Relaxed point defects in Ga5NO6 (C2/m)

Each is one defect in a periodic cell, named by the atoms that it adds and removes. Nearby atoms may have rearranged, and its site needn't be the most stable one. Unless it was free, the lattice is the bulk crystal's, which may come from another functional.

One interstitial H atom (Ga50HN10O60, charge +1), loosely relaxed in r2SCAN+rVV10:
121
Lattice="6.523 -7.5811 0.0002 6.523 7.5811 0.0002 -0.2794 0 13.031" pbc="T T T"
H 13.037 -0.003 0.006
O 5.301 -4.548 0.399
Ga 8.568 -3.034 0.43
Ga 2.038 -1.539 0.407
O 5.287 -1.516 0.381
Ga 8.567 -0.005 0.447
Ga 2.04 1.53 0.407
O 5.288 1.505 0.378
Ga 8.567 3.024 0.43
O 5.302 4.541 0.394
O 11.951 -0.002 0.474
O 3.083 -0.005 1.143
O 3.136 -3.042 1.185
O 9.694 -1.501 1.195
O 9.692 1.493 1.196
O 3.139 3.032 1.184
O 7.363 -6.075 1.948
Ga 6.316 -4.546 1.929
Ga 6.308 -1.521 1.912
Ga 6.308 1.509 1.91
Ga 6.315 4.536 1.926
O 7.362 6.066 1.948
O 7.368 -3.033 1.965
O 7.36 -0.006 1.971
O 7.365 3.022 1.965
Ga 12.875 -0.004 2.183
Ga 3.763 -0.007 2.926
Ga 3.775 -3.041 2.957
Ga 10.283 -1.53 2.985
Ga 10.282 1.521 2.985
Ga 3.774 3.029 2.957
N 4.915 -4.558 3.24
N 4.902 -1.519 3.22
N 4.901 1.506 3.218
N 4.914 4.547 3.238
N 11.399 -0.004 3.323
O 2.472 -0.005 4.248
O 9.019 -4.546 4.29
O 9.014 -1.52 4.316
O 9.015 1.511 4.317
O 9.02 4.535 4.29
Ga 5.666 -4.551 4.995
Ga 5.672 -1.519 4.971
Ga 5.672 1.509 4.969
Ga 5.664 4.54 4.994
Ga 12.165 -0.005 5.075
O 6.72 -6.076 5.169
O 6.722 -3.037 5.173
O 6.722 -0.005 5.17
O 6.721 3.027 5.17
O 6.719 6.065 5.168
Ga 2.175 -1.524 5.431
Ga 2.176 1.513 5.431
Ga 8.684 -3.036 5.469
Ga 8.674 -0.005 5.477
Ga 8.683 3.027 5.469
O 4.214 -4.559 6.209
O 4.215 -1.521 6.18
O 4.215 1.512 6.18
O 4.213 4.549 6.208
O 10.715 -0.006 6.253
O 8.544 -4.557 6.825
O 2.043 -0.004 6.783
O 8.544 4.549 6.825
O 8.542 -1.521 6.853
O 8.542 1.512 6.853
Ga 4.073 -3.038 7.564
Ga 10.58 -1.522 7.605
Ga 4.081 -0.005 7.554
Ga 10.578 1.512 7.604
Ga 4.075 3.028 7.564
O 6.037 -6.077 7.864
O 6.036 -3.038 7.862
O 6.035 -0.004 7.858
O 6.037 3.029 7.861
O 6.039 6.068 7.864
Ga 7.093 -4.552 8.039
Ga 0.594 -0.004 7.964
Ga 7.093 4.543 8.04
Ga 7.084 -1.519 8.064
Ga 7.085 1.51 8.064
O 3.737 -4.546 8.744
O 3.746 -1.521 8.717
O 3.746 1.511 8.716
O 3.738 4.536 8.744
O 10.283 -0.005 8.787
N 1.363 -0.004 9.713
N 7.845 -4.557 9.793
N 7.856 -1.518 9.815
N 7.856 1.508 9.815
N 7.845 4.549 9.794
Ga 2.479 -1.532 10.05
Ga 2.479 1.523 10.049
Ga 8.984 -3.04 10.078
Ga 8.994 -0.005 10.111
Ga 8.983 3.031 10.077
Ga -0.108 -0.004 10.86
O 5.4 -6.075 11.088
Ga 6.446 -4.545 11.108
O 5.393 -3.032 11.07
Ga 6.45 -1.519 11.125
O 5.396 -0.005 11.061
Ga 6.45 1.509 11.124
O 5.392 3.023 11.067
Ga 6.444 4.536 11.107
O 5.399 6.068 11.085
O 3.067 -1.503 11.84
O 3.068 1.493 11.839
O 9.623 3.032 11.85
O 9.624 -3.04 11.852
O 9.681 -0.003 11.891
O 7.46 -4.547 12.638
Ga 4.192 -3.036 12.605
O 7.478 -1.515 12.65
Ga 10.724 -1.535 12.628
O 0.812 -0.004 12.565
Ga 4.194 -0.006 12.588
O 7.477 1.504 12.65
Ga 10.723 1.53 12.628
Ga 4.193 3.026 12.603
O 7.459 4.538 12.637

One interstitial H atom (Ga50HN10O60, charge -1), loosely relaxed in r2SCAN+rVV10:
121
Lattice="6.523 -7.5811 0.0002 6.523 7.5811 0.0002 -0.2794 0 13.031" pbc="T T T"
O 5.286 -4.557 0.354
Ga 2.052 -1.504 0.419
O 5.285 -1.506 0.354
Ga 8.566 0 0.421
O 11.862 0.011 0.353
Ga 2.036 1.518 0.421
O 5.341 1.503 0.353
Ga 8.577 3.022 0.42
O 5.308 4.547 0.421
Ga 8.59 -3.035 0.459
O 9.696 -1.457 1.108
O 3.173 2.969 1.107
O 3.147 -3.031 1.183
O 3.146 0.006 1.177
O 9.671 1.513 1.179
Ga 6.274 -4.567 1.895
O 7.26 -3.03 1.9
Ga 6.274 -1.492 1.894
Ga 12.798 -0.019 1.933
Ga 6.279 1.536 1.931
Ga 6.376 4.55 1.936
O 7.333 -6.077 1.956
O 7.337 0.014 1.956
O 7.397 3.009 1.954
O 7.395 6.092 1.953
H 9.233 -3.032 2.757
Ga 3.771 -3.031 2.958
Ga 10.229 -1.675 2.956
Ga 3.754 0.046 2.958
Ga 10.282 1.471 2.96
Ga 3.709 3.193 2.954
N 4.888 -4.569 3.23
N 4.887 -1.493 3.229
N 11.384 -0.069 3.228
N 4.862 1.583 3.223
N 5.085 4.549 3.292
O 2.499 -0.006 4.312
O 9.025 1.523 4.313
O 9.018 4.549 4.302
O 9.052 -1.462 4.412
O 2.53 2.982 4.41
Ga 5.672 -4.558 4.972
Ga 5.672 -1.507 4.971
Ga 12.165 -0.022 4.965
Ga 5.64 1.537 4.962
Ga 5.733 4.545 5.031
O 6.705 -6.084 5.177
O 6.717 -3.032 5.168
O 6.704 0.02 5.178
O 6.748 3.003 5.255
O 6.747 6.09 5.255
Ga 8.691 -3.031 5.474
Ga 2.181 -1.513 5.465
Ga 8.682 0.021 5.498
Ga 2.158 1.498 5.493
Ga 8.706 3.031 5.466
O 4.219 -4.546 6.197
O 4.219 -1.52 6.196
O 10.752 0.01 6.226
O 4.229 1.507 6.225
O 4.243 4.549 6.224
O 2.032 0.006 6.849
O 8.55 4.549 6.843
O 8.54 -4.542 6.883
O 8.537 -1.522 6.885
O 8.554 1.513 6.852
Ga 4.069 -3.032 7.569
Ga 10.586 -1.519 7.582
Ga 4.078 0.005 7.575
Ga 10.605 1.512 7.579
Ga 4.062 3.037 7.58
O 6.037 -6.06 7.869
O 6.024 -3.034 7.866
O 6.035 -0.003 7.87
O 6.028 3.039 7.895
O 6.028 6.063 7.895
Ga 0.56 -0.002 8.04
Ga 7.08 1.521 8.041
Ga 7.085 -4.543 8.074
Ga 7.08 -1.522 8.074
Ga 7.089 4.552 8.057
O 3.737 -4.549 8.727
O 3.737 -1.514 8.726
O 10.264 0.001 8.743
O 3.742 1.517 8.741
O 3.737 4.549 8.749
N 7.849 -4.547 9.813
N 7.848 -1.52 9.813
N 1.324 0.001 9.783
N 7.849 1.517 9.783
N 7.86 4.55 9.796
Ga 8.99 -3.034 10.089
Ga 2.464 -1.509 10.064
Ga 8.982 0 10.07
Ga 2.461 1.514 10.068
Ga 8.986 3.029 10.064
O 5.4 -6.063 11.041
O 5.393 -3.033 11.049
O 5.402 -0.003 11.044
Ga 6.447 -4.547 11.127
Ga 6.448 -1.521 11.13
Ga -0.076 0.002 11.104
Ga 6.45 1.514 11.106
O 5.413 3.038 11.066
Ga 6.464 4.551 11.116
O 5.41 6.06 11.065
O 9.646 -3.035 11.842
O 3.099 -1.52 11.827
O 9.642 0.008 11.819
O 3.117 1.507 11.817
O 9.622 3.037 11.828
O 7.465 -4.541 12.642
Ga 4.192 -3.032 12.587
O 7.468 -1.525 12.644
Ga 10.735 -1.517 12.608
O 0.977 0.005 12.603
Ga 4.191 0.01 12.583
O 7.504 1.512 12.604
Ga 10.719 1.507 12.583
Ga 4.212 3.028 12.608
O 7.475 4.55 12.646

One interstitial H atom (Ga50HN10O60, charge +1), relaxed in HSE06:
121
Lattice="6.523 -7.5811 0.0002 6.523 7.5811 0.0002 -0.2794 0 13.031" pbc="T T T"
H 13.036 -0.004 0.005
O 5.291 -4.553 0.392
Ga 8.561 -3.036 0.428
Ga 2.04 -1.536 0.412
O 5.275 -1.514 0.379
Ga 2.04 1.527 0.412
O 5.275 1.506 0.378
Ga 8.561 3.026 0.43
O 5.292 4.543 0.391
Ga 8.559 -0.005 0.452
O 11.951 -0.005 0.46
O 3.134 -3.043 1.19
O 9.692 -1.501 1.199
O 3.084 -0.005 1.151
O 9.692 1.491 1.2
O 3.134 3.033 1.189
O 7.338 -6.074 1.934
Ga 6.299 -4.548 1.919
O 7.334 -3.032 1.94
Ga 6.289 -1.519 1.905
O 7.326 -0.004 1.95
Ga 6.289 1.51 1.904
O 7.332 3.023 1.94
Ga 6.298 4.538 1.919
O 7.338 6.064 1.934
Ga 12.865 -0.005 2.166
Ga 3.76 -0.005 2.934
Ga 3.774 -3.04 2.96
Ga 10.288 -1.532 2.986
Ga 10.289 1.522 2.986
Ga 3.772 3.029 2.96
N 4.912 -4.555 3.241
N 4.896 -1.516 3.223
N 4.895 1.507 3.222
N 4.91 4.544 3.241
N 11.4 -0.005 3.315
O 9.033 -4.548 4.301
O 9.033 -1.522 4.326
O 2.484 -0.005 4.264
O 9.034 1.511 4.326
O 9.034 4.538 4.302
Ga 5.666 -4.55 4.992
Ga 5.667 -1.518 4.97
Ga 5.667 1.508 4.969
Ga 5.667 4.54 4.991
Ga 12.167 -0.005 5.064
O 6.709 -6.075 5.168
O 6.712 -3.034 5.166
O 6.714 -0.005 5.164
O 6.712 3.024 5.165
O 6.71 6.064 5.167
Ga 2.173 -1.524 5.436
Ga 2.173 1.514 5.437
Ga 8.68 -3.039 5.469
Ga 8.671 -0.005 5.476
Ga 8.681 3.029 5.468
O 4.223 -4.556 6.209
O 4.223 -1.521 6.188
O 10.728 -0.004 6.249
O 4.223 1.512 6.187
O 4.223 4.547 6.208
O 8.535 -4.557 6.825
O 8.536 -1.521 6.846
O 2.032 -0.004 6.787
O 8.536 1.512 6.846
O 8.536 4.548 6.825
Ga 4.079 -3.04 7.566
Ga 10.586 -1.523 7.597
Ga 4.087 -0.005 7.557
Ga 10.585 1.514 7.598
Ga 4.079 3.029 7.565
O 6.051 -6.074 7.866
O 6.047 -3.033 7.869
O 6.047 -0.004 7.868
O 6.047 3.024 7.868
O 6.05 6.065 7.865
Ga 7.093 -4.548 8.043
Ga 0.591 -0.005 7.973
Ga 7.093 4.54 8.043
Ga 7.092 -1.518 8.066
Ga 7.092 1.509 8.066
O 3.726 -1.522 8.707
O 3.726 1.512 8.707
O 10.247 3.032 8.733
O 3.725 4.539 8.731
O 10.274 -0.005 8.769
N 1.361 -0.005 9.72
N 7.849 -4.555 9.793
N 7.863 -1.515 9.813
N 7.863 1.507 9.813
N 7.849 4.545 9.793
Ga 2.472 -1.531 10.049
Ga 2.472 1.522 10.048
Ga 8.984 -3.039 10.073
Ga 8.999 -0.004 10.101
Ga 8.985 3.029 10.075
Ga -0.101 -0.005 10.874
O 5.423 -6.075 11.101
Ga 6.462 -4.548 11.115
O 5.425 -3.034 11.093
Ga 6.468 -1.52 11.13
O 5.431 -0.005 11.084
Ga 6.468 1.51 11.131
O 5.426 3.024 11.093
Ga 6.461 4.54 11.116
O 5.422 6.066 11.1
O 9.625 -3.044 11.843
O 3.067 -1.501 11.835
O 3.067 1.492 11.835
O 9.626 3.034 11.844
O 9.678 -0.005 11.883
O 7.468 -4.553 12.642
Ga 4.199 -3.036 12.605
Ga 10.719 -1.538 12.621
O 0.809 -0.005 12.576
Ga 4.199 -0.004 12.583
Ga 10.72 1.528 12.621
Ga 4.198 3.027 12.604
O 7.469 4.543 12.643
O 7.488 -1.514 12.652
O 7.488 1.505 12.653

One interstitial H atom (Ga50HN10O60, atomic moments summing to 0.7 μB), loosely relaxed in HSE06:
121
Lattice="6.523 -7.5811 0.0002 6.523 7.5811 0.0002 -0.2794 0 13.031" pbc="T T T"
H 13.037 -0.005 0.005
O 5.293 -4.55 0.395
Ga 8.564 -3.036 0.431
Ga 2.039 -1.541 0.411
O 5.277 -1.515 0.378
Ga 2.039 1.53 0.411
O 5.278 1.503 0.376
Ga 8.564 3.024 0.431
O 5.293 4.54 0.393
Ga 8.563 -0.005 0.453
O 11.951 -0.005 0.465
O 3.081 -0.006 1.145
O 3.136 -3.045 1.19
O 9.692 -1.503 1.201
O 9.691 1.491 1.201
O 3.137 3.034 1.189
O 7.34 -6.076 1.929
Ga 6.301 -4.548 1.923
O 7.337 -3.033 1.941
Ga 6.291 -1.52 1.906
O 7.329 -0.006 1.949
Ga 6.291 1.509 1.904
O 7.336 3.022 1.94
Ga 6.3 4.537 1.922
O 7.339 6.065 1.929
Ga 12.867 -0.005 2.176
Ga 3.76 -0.006 2.931
Ga 3.774 -3.041 2.963
Ga 10.284 -1.53 2.991
Ga 10.284 1.519 2.991
Ga 3.773 3.03 2.963
N 4.911 -4.558 3.24
N 4.896 -1.517 3.218
N 4.896 1.507 3.217
N 4.91 4.547 3.239
N 11.4 -0.005 3.318
O 9.028 -4.547 4.297
O 9.025 -1.522 4.324
O 2.479 -0.005 4.255
O 9.026 1.513 4.325
O 9.029 4.537 4.298
Ga 5.666 -4.549 4.995
Ga 5.67 -1.517 4.969
Ga 5.669 1.508 4.968
Ga 5.666 4.539 4.994
Ga 12.165 -0.005 5.073
O 6.712 -6.075 5.162
O 6.714 -3.034 5.163
O 6.717 -0.004 5.161
O 6.714 3.024 5.162
O 6.712 6.064 5.161
Ga 2.174 -1.523 5.434
Ga 2.173 1.514 5.434
Ga 8.68 -3.037 5.47
Ga 8.672 -0.004 5.479
Ga 8.68 3.028 5.471
O 4.22 -4.557 6.208
O 4.222 -1.52 6.182
O 4.222 1.513 6.181
O 4.219 4.549 6.207
O 10.721 -0.004 6.25
O 8.539 -4.557 6.826
O 2.039 -0.003 6.785
O 8.539 4.551 6.826
O 8.536 -1.52 6.852
O 8.536 1.513 6.853
Ga 4.079 -3.037 7.564
Ga 10.585 -1.521 7.6
Ga 4.086 -0.004 7.554
Ga 10.584 1.514 7.6
Ga 4.079 3.029 7.563
O 6.047 -6.074 7.872
O 6.044 -3.033 7.872
O 6.043 -0.003 7.87
O 6.044 3.026 7.871
O 6.047 6.066 7.871
Ga 7.093 -4.548 8.039
Ga 0.594 -0.004 7.963
Ga 7.092 4.541 8.04
Ga 7.089 -1.516 8.066
Ga 7.089 1.51 8.066
O 3.729 -4.547 8.737
O 3.735 -1.521 8.711
O 3.735 1.513 8.71
O 3.729 4.538 8.736
O 10.278 -0.004 8.78
N 1.36 -0.004 9.717
N 7.848 -4.557 9.795
N 7.861 -1.517 9.816
N 7.862 1.507 9.817
N 7.848 4.548 9.795
Ga 2.476 -1.53 10.043
Ga 2.476 1.52 10.043
Ga 8.985 -3.04 10.071
Ga 8.998 -0.005 10.104
Ga 8.984 3.031 10.071
Ga -0.102 -0.005 10.865
O 5.422 -6.077 11.107
Ga 6.459 -4.549 11.111
O 5.423 -3.034 11.094
Ga 6.467 -1.52 11.131
O 5.428 -0.005 11.084
Ga 6.466 1.509 11.131
O 5.423 3.023 11.093
Ga 6.459 4.538 11.112
O 5.422 6.067 11.106
O 9.623 -3.045 11.844
O 3.068 -1.503 11.834
O 3.068 1.492 11.834
O 9.623 3.034 11.844
O 9.682 -0.005 11.887
O 7.466 -4.549 12.64
Ga 4.196 -3.036 12.603
Ga 10.72 -1.541 12.622
O 0.811 -0.005 12.572
Ga 4.197 -0.006 12.582
Ga 10.721 1.531 12.622
Ga 4.195 3.025 12.602
O 7.467 4.538 12.64
O 7.486 -1.514 12.655
O 7.486 1.503 12.654

One interstitial H atom (Ga50HN10O60, charge -1), relaxed in HSE06:
121
Lattice="6.523 -7.5811 0.0002 6.523 7.5811 0.0002 -0.2794 0 13.031" pbc="T T T"
O 5.274 -4.559 0.353
Ga 2.051 -1.505 0.418
O 5.272 -1.505 0.352
Ga 8.559 0 0.422
O 11.853 0.013 0.355
Ga 2.038 1.517 0.419
O 5.326 1.505 0.353
Ga 8.572 3.022 0.42
O 5.299 4.549 0.421
Ga 8.584 -3.031 0.457
O 9.69 -1.452 1.114
O 3.168 2.971 1.111
O 3.146 -3.033 1.188
O 3.146 0.004 1.185
O 9.666 1.512 1.189
O 7.313 -6.074 1.936
Ga 6.261 -4.569 1.887
O 7.235 -3.031 1.877
Ga 6.257 -1.496 1.886
O 7.304 0.011 1.935
Ga 12.791 -0.017 1.925
Ga 6.261 1.536 1.924
O 7.365 3.009 1.929
Ga 6.361 4.55 1.928
O 7.369 6.09 1.93
H 9.203 -3.035 2.752
Ga 3.77 -3.034 2.959
Ga 10.235 -1.677 2.96
Ga 3.76 0.044 2.962
Ga 10.286 1.473 2.963
Ga 3.71 3.194 2.959
N 4.888 -4.567 3.231
N 4.884 -1.498 3.231
N 11.387 -0.064 3.227
N 4.859 1.58 3.229
N 5.083 4.549 3.29
O 2.511 -0.005 4.319
O 9.043 1.522 4.323
O 9.033 4.549 4.312
O 9.069 -1.466 4.423
O 2.539 2.982 4.421
Ga 5.666 -4.557 4.971
Ga 5.667 -1.507 4.969
Ga 12.165 -0.023 4.963
Ga 5.643 1.535 4.962
Ga 5.731 4.547 5.024
O 6.691 -6.081 5.172
O 6.706 -3.032 5.163
O 6.697 0.015 5.17
O 6.74 3.006 5.24
O 6.738 6.089 5.242
Ga 8.687 -3.032 5.473
Ga 2.177 -1.513 5.462
Ga 8.68 0.019 5.493
Ga 2.152 1.498 5.492
Ga 8.702 3.029 5.463
O 4.224 -4.547 6.203
O 4.224 -1.519 6.201
O 10.763 0.009 6.233
O 4.239 1.507 6.229
O 4.254 4.549 6.23
O 2.023 0.007 6.845
O 8.547 1.509 6.845
O 8.544 4.55 6.839
O 8.534 -4.543 6.879
O 8.534 -1.524 6.88
Ga 4.073 -3.032 7.573
Ga 10.593 -1.521 7.585
Ga 4.082 0.008 7.58
Ga 10.609 1.51 7.583
Ga 4.067 3.037 7.583
O 6.05 -6.056 7.874
O 6.035 -3.029 7.873
O 6.045 -0.005 7.875
O 6.042 3.032 7.894
O 6.046 6.062 7.894
Ga 0.562 0.001 8.045
Ga 7.086 1.515 8.045
Ga 7.088 -4.538 8.074
Ga 7.089 -1.52 8.075
Ga 7.092 4.546 8.057
O 3.717 -1.513 8.717
O 10.257 -0.001 8.735
O 3.722 1.518 8.731
O 10.247 3.032 8.719
O 3.728 4.548 8.743
N 7.851 -4.543 9.81
N 7.855 -1.519 9.81
N 1.324 0.002 9.785
N 7.852 1.516 9.784
N 7.858 4.548 9.795
Ga 8.991 -3.032 10.087
Ga 2.457 -1.511 10.062
Ga 8.984 0.001 10.067
Ga 2.456 1.517 10.067
Ga 8.983 3.028 10.063
O 5.428 -6.061 11.065
Ga 6.463 -4.546 11.134
O 5.425 -3.032 11.072
Ga 6.465 -1.519 11.134
Ga -0.064 0.003 11.117
O 5.435 -0.003 11.064
Ga 6.465 1.514 11.116
O 5.441 3.037 11.091
Ga 6.474 4.549 11.126
O 5.437 6.06 11.091
O 9.647 -3.032 11.834
O 3.103 -1.519 11.817
O 9.642 0.009 11.81
O 3.123 1.508 11.807
O 9.624 3.037 11.819
O 7.474 -4.541 12.645
Ga 4.195 -3.032 12.585
O 7.475 -1.522 12.645
Ga 10.732 -1.515 12.614
O 0.986 0.006 12.608
Ga 4.196 0.012 12.578
O 7.509 1.511 12.61
Ga 10.717 1.505 12.582
Ga 4.211 3.033 12.612
O 7.486 4.549 12.647
